Relaxed structures from a DFT study of RhF5 adsorbed on Rh(111)

They can include metastable forms and reference structures, such as a clean host or a free molecule. Learned potentials proposed many of the starting structures, and made any amorphous part.

A slab (F5Rh65), relaxed in rev-vdW-DF2 with the first 32 atoms held:
70
Lattice="10.7803 0 0 -5.3901 9.336 0 0 0 25" pbc="T T F"
Rh 0 1.556 6
Rh 2.695 1.556 6
Rh 5.39 1.556 6
Rh 8.085 1.556 6
Rh -1.347 3.89 6
Rh 1.347 3.89 6
Rh 4.043 3.89 6
Rh 6.738 3.89 6
Rh -2.695 6.224 6
Rh 0 6.224 6
Rh 2.695 6.224 6
Rh 5.39 6.224 6
Rh -4.043 8.558 6
Rh -1.348 8.558 6
Rh 1.348 8.558 6
Rh 4.043 8.558 6
Rh 1.347 0.778 8.2
Rh 4.043 0.778 8.2
Rh 6.738 0.778 8.2
Rh 9.433 0.778 8.2
Rh 0 3.112 8.2
Rh 2.695 3.112 8.2
Rh 5.39 3.112 8.2
Rh 8.085 3.112 8.2
Rh -1.347 5.446 8.2
Rh 1.347 5.446 8.2
Rh 4.043 5.446 8.2
Rh 6.738 5.446 8.2
Rh -2.695 7.78 8.2
Rh 0 7.78 8.2
Rh 2.695 7.78 8.2
Rh 5.39 7.78 8.2
Rh 8.076 0.001 10.387
Rh 1.343 2.337 10.352
Rh 4.044 2.341 10.352
Rh 6.732 2.34 10.358
Rh 9.424 2.338 10.355
Rh -0.009 4.673 10.355
Rh 2.69 4.679 10.358
Rh 5.378 4.696 10.385
Rh 8.073 4.675 10.359
Rh -1.356 7.003 10.357
Rh 1.342 7.009 10.387
Rh 4.008 7.021 10.438
Rh 6.707 6.998 10.385
Rh -2.701 9.331 10.352
Rh 0.011 9.329 10.386
Rh 5.378 9.335 10.358
Rh 0.009 1.586 12.507
Rh 2.693 1.557 12.517
Rh 5.373 1.569 12.523
Rh 8.068 1.6 12.515
Rh -1.361 3.898 12.524
Rh 1.326 3.867 12.507
Rh 4.042 3.859 12.511
Rh 6.735 3.888 12.526
Rh -2.694 6.227 12.525
Rh -0.048 6.217 12.515
Rh -4.016 8.574 12.511
Rh -1.368 8.566 12.523
Rh 2.653 6.165 12.571
Rh 5.412 6.212 12.605
Rh 1.312 8.578 12.592
Rh 4.072 8.624 12.571
F 2.35 5.694 14.647
F 4.327 9.119 14.647
F 5.072 6.407 14.681
F 1.596 8.411 14.678
Rh 3.333 7.41 14.779
F 3.32 7.412 16.687

A slab (F5Rh65), relaxed in rev-vdW-DF2 with the first 32 atoms held:
70
Lattice="10.7803 0 0 -5.3901 9.336 0 0 0 25" pbc="T T F"
Rh 0 1.556 6
Rh 2.695 1.556 6
Rh 5.39 1.556 6
Rh 8.085 1.556 6
Rh -1.347 3.89 6
Rh 1.347 3.89 6
Rh 4.043 3.89 6
Rh 6.738 3.89 6
Rh -2.695 6.224 6
Rh 0 6.224 6
Rh 2.695 6.224 6
Rh 5.39 6.224 6
Rh -4.043 8.558 6
Rh -1.348 8.558 6
Rh 1.348 8.558 6
Rh 4.043 8.558 6
Rh 1.347 0.778 8.2
Rh 4.043 0.778 8.2
Rh 6.738 0.778 8.2
Rh 9.433 0.778 8.2
Rh 0 3.112 8.2
Rh 2.695 3.112 8.2
Rh 5.39 3.112 8.2
Rh 8.085 3.112 8.2
Rh -1.347 5.446 8.2
Rh 1.347 5.446 8.2
Rh 4.043 5.446 8.2
Rh 6.738 5.446 8.2
Rh -2.695 7.78 8.2
Rh 0 7.78 8.2
Rh 2.695 7.78 8.2
Rh 5.39 7.78 8.2
Rh 1.341 7.004 10.349
Rh -0.001 0.006 10.358
Rh 2.695 0.025 10.386
Rh 5.384 0.01 10.358
Rh 8.082 0.006 10.356
Rh 1.367 2.33 10.386
Rh 6.731 2.341 10.387
Rh 9.429 2.336 10.358
Rh 4.064 2.352 10.436
Rh -0.004 4.663 10.351
Rh 2.696 4.666 10.357
Rh 5.387 4.668 10.387
Rh 8.063 4.661 10.386
Rh -1.359 7.009 10.351
Rh 4.042 7.005 10.355
Rh 6.732 7.007 10.358
Rh 8.119 1.548 12.519
Rh -0.015 1.558 12.524
Rh -1.347 3.897 12.522
Rh 1.301 3.91 12.516
Rh -2.697 6.233 12.52
Rh -0.015 6.226 12.514
Rh 2.67 6.256 12.507
Rh 5.388 6.267 12.518
Rh -1.357 8.525 12.515
Rh 1.356 8.532 12.509
Rh -4.053 8.557 12.524
Rh 4.043 8.565 12.523
Rh 2.662 1.543 12.598
Rh 5.426 1.496 12.573
Rh 6.754 3.905 12.592
Rh 3.989 3.958 12.574
F 3.712 4.441 14.647
F 5.704 1.02 14.651
F 2.981 1.725 14.68
F 6.446 3.746 14.677
Rh 4.715 2.734 14.774
F 4.723 2.741 16.681

A slab (F5Rh65), relaxed in rev-vdW-DF2 with the first 32 atoms held:
70
Lattice="10.7803 0 0 -5.3901 9.336 0 0 0 25" pbc="T T F"
Rh 0 1.556 6
Rh 2.695 1.556 6
Rh 5.39 1.556 6
Rh 8.085 1.556 6
Rh -1.347 3.89 6
Rh 1.347 3.89 6
Rh 4.043 3.89 6
Rh 6.738 3.89 6
Rh -2.695 6.224 6
Rh 0 6.224 6
Rh 2.695 6.224 6
Rh 5.39 6.224 6
Rh -4.043 8.558 6
Rh -1.348 8.558 6
Rh 1.348 8.558 6
Rh 4.043 8.558 6
Rh 1.347 0.778 8.2
Rh 4.043 0.778 8.2
Rh 6.738 0.778 8.2
Rh 9.433 0.778 8.2
Rh 0 3.112 8.2
Rh 2.695 3.112 8.2
Rh 5.39 3.112 8.2
Rh 8.085 3.112 8.2
Rh -1.347 5.446 8.2
Rh 1.347 5.446 8.2
Rh 4.043 5.446 8.2
Rh 6.738 5.446 8.2
Rh -2.695 7.78 8.2
Rh 0 7.78 8.2
Rh 2.695 7.78 8.2
Rh 5.39 7.78 8.2
Rh 1.342 2.333 10.342
Rh 2.693 4.674 10.343
Rh 0 0.008 10.357
Rh 2.698 0.017 10.389
Rh 5.382 0.008 10.368
Rh 8.078 0.004 10.359
Rh 4.028 2.342 10.413
Rh 6.727 2.337 10.368
Rh 9.427 2.338 10.371
Rh -2.674 4.653 10.409
Rh -0.01 4.674 10.351
Rh 5.377 4.657 10.389
Rh -4.029 6.995 10.356
Rh -1.324 6.992 10.409
Rh 1.341 7.005 10.37
Rh 4.036 6.998 10.357
Rh 1.344 3.893 12.396
Rh -0.029 1.52 12.512
Rh 8.062 1.547 12.524
Rh 5.389 1.557 12.54
Rh 6.725 3.893 12.541
Rh -2.711 6.234 12.54
Rh 5.398 6.241 12.52
Rh 2.712 6.268 12.513
Rh -4.053 8.543 12.52
Rh -1.357 8.568 12.541
Rh 1.344 8.583 12.524
Rh 4.043 8.558 12.516
Rh 2.66 1.55 12.6
Rh -1.363 3.877 12.597
Rh 4.031 3.924 12.6
Rh 0.004 6.244 12.596
F 1.976 1.965 14.62
F -0.623 3.451 14.602
F 3.328 4.304 14.621
F 0.746 5.815 14.601
Rh 1.351 3.887 14.747
F 1.329 3.898 16.685
